Relaxed crystal structures

MgAgAs (F-43m), relaxed in r2SCAN+rVV10:
{"group": "F-43m", "cell": {"a": 6.258}, "sites": [["Ag", "4a", 0, 0, 0], ["Mg", "4b", 0.5, 0.5, 0.5], ["As", "4c", 0.25, 0.25, 0.25]]}

MgCuP (Pnma), relaxed in r2SCAN+rVV10:
{"group": "Pnma", "cell": {"a": 6.476, "b": 3.813, "c": 7.069}, "sites": [["Mg", "4c", 0.0307, 0.25, 0.6802], ["Cu", "4c", 0.1257, 0.25, 0.0612], ["P", "4c", 0.7537, 0.25, 0.1216]]}

Mg2Si (Fm-3m), relaxed in r2SCAN+rVV10:
{"group": "Fm-3m", "cell": {"a": 6.328}, "sites": [["Si", "4a", 0, 0, 0], ["Mg", "8c", 0.25, 0.25, 0.25]]}

Mg2IrH3 (Cmc21), relaxed in r2SCAN+rVV10:
{"group": "Cmc2_1", "cell": {"a": 6.555, "b": 8.686, "c": 4.758}, "sites": [["Ir", "4a", 0, 0.1214, 0.25], ["Mg", "8b", 0.2802, 0.3566, 0.2513], ["H", "8b", 0.2535, 0.1085, 0.239], ["H", "4a", 0, 0.2724, 0.4594]]}

MgCuSb (F-43m), relaxed in r2SCAN+rVV10:
{"group": "F-43m", "cell": {"a": 6.368}, "sites": [["Cu", "4a", 0, 0, 0], ["Mg", "4b", 0.5, 0.5, 0.5], ["Sb", "4c", 0.25, 0.25, 0.25]]}

CaMgSi (F-43m), relaxed in r2SCAN+rVV10:
{"group": "F-43m", "cell": {"a": 6.72}, "sites": [["Ca", "4a", 0, 0, 0], ["Mg", "4b", 0.5, 0.5, 0.5], ["Si", "4c", 0.25, 0.25, 0.25]]}

LiScMg2Si2 (P-4m2), relaxed in r2SCAN+rVV10:
{"group": "P-4m2", "cell": {"a": 4.444, "c": 6.336}, "sites": [["Sc", "1a", 0, 0, 0], ["Li", "1b", 0.5, 0.5, 0], ["Mg", "1c", 0.5, 0.5, 0.5], ["Mg", "1d", 0, 0, 0.5], ["Si", "2g", 0, 0.5, 0.2453]]}

LiScMg2Sn2 (P-4m2), relaxed in r2SCAN:
{"group": "P-4m2", "cell": {"a": 4.753, "c": 6.76}, "sites": [["Sc", "1a", 0, 0, 0], ["Li", "1b", 0.5, 0.5, 0], ["Mg", "1c", 0.5, 0.5, 0.5], ["Mg", "1d", 0, 0, 0.5], ["Sn", "2g", 0, 0.5, 0.2444]]}

LiScMg2Sn2 (Fdd2), relaxed in r2SCAN:
{"group": "Fdd2", "cell": {"a": 9.547, "b": 9.575, "c": 13.456}, "sites": [["Sc", "8a", 0, 0, 0], ["Li", "8a", 0, 0, 0.252], ["Mg", "8a", 0, 0, 0.4941], ["Mg", "8a", 0, 0, 0.7432], ["Sn", "16b", 0.2482, 0.0044, 0.1224]]}

LiScMg2Sn2 (P-4m2), relaxed in r2SCAN+rVV10:
{"group": "P-4m2", "cell": {"a": 4.749, "c": 6.745}, "sites": [["Sc", "1a", 0, 0, 0], ["Mg", "1b", 0.5, 0.5, 0], ["Li", "1c", 0.5, 0.5, 0.5], ["Mg", "1d", 0, 0, 0.5], ["Sn", "2g", 0, 0.5, 0.247]]}

Mg2Ge (Fm-3m), relaxed in r2SCAN+rVV10:
{"group": "Fm-3m", "cell": {"a": 6.352}, "sites": [["Ge", "4a", 0, 0, 0], ["Mg", "8c", 0.25, 0.25, 0.25]]}
